Relaxed point defects in HfTaB4 (R-3m)

Each is one defect in a periodic cell, named by the atoms that it adds and removes. Nearby atoms may have rearranged, and its site needn't be the most stable one. Unless it was free, the lattice is the bulk crystal's, which may come from another functional.

One interstitial H atom (B32HHf8Ta8), relaxed in r2SCAN with the lattice free:
49
Lattice="-3.0918 -5.3551 0 0 10.7102 0 0 -24.9904 -14.2702" pbc="T T T"
B -3.082 -28.559 -14.253
B -1.536 -25.881 -14.251
B -3.081 -23.203 -14.253
B -1.536 -20.527 -14.253
B -3.083 -26.774 -14.246
B -1.536 -24.095 -14.246
B -3.08 -21.419 -14.246
B -1.536 -18.741 -14.246
Hf -3.082 -24.989 -12.504
Hf -1.536 -22.311 -12.503
Hf -3.081 -19.634 -12.505
Hf -1.536 -16.956 -12.505
B -1.536 -18.741 -10.751
B -3.081 -23.204 -10.73
B -3.082 -21.419 -10.747
B -1.536 -20.526 -10.73
B -3.082 -17.849 -10.73
B -3.081 -16.063 -10.747
B -1.536 -15.171 -10.727
B -1.536 -13.386 -10.747
Ta -3.079 -19.632 -9.093
Ta -1.536 -16.958 -9.093
Ta -3.084 -14.277 -9.093
Ta -1.536 -11.601 -9.088
B -1.536 -13.372 -7.423
B -3.069 -10.716 -7.423
B -0.002 -10.716 -7.423
B -1.536 -8.031 -7.422
B -1.536 -11.601 -6.83
B -3.058 -8.91 -6.85
B -0.013 -8.91 -6.85
B -1.536 -6.273 -6.85
H -1.536 -4.461 -5.867
Ta -3.077 -10.711 -5.158
Ta -1.536 -8.031 -5.159
Ta -3.086 -5.356 -5.158
Ta -1.536 -2.67 -5.158
B -3.088 -8.927 -3.497
B -3.083 -7.137 -3.508
B -1.536 -6.239 -3.497
B -3.075 -3.572 -3.497
B -3.079 -1.782 -3.508
B -1.536 -0.891 -3.478
B -1.536 0.892 -3.508
B -1.536 -4.461 -3.44
Hf -3.082 -5.354 -1.723
Hf -1.536 -2.675 -1.723
Hf -3.081 0.001 -1.723
Hf -1.536 2.679 -1.735
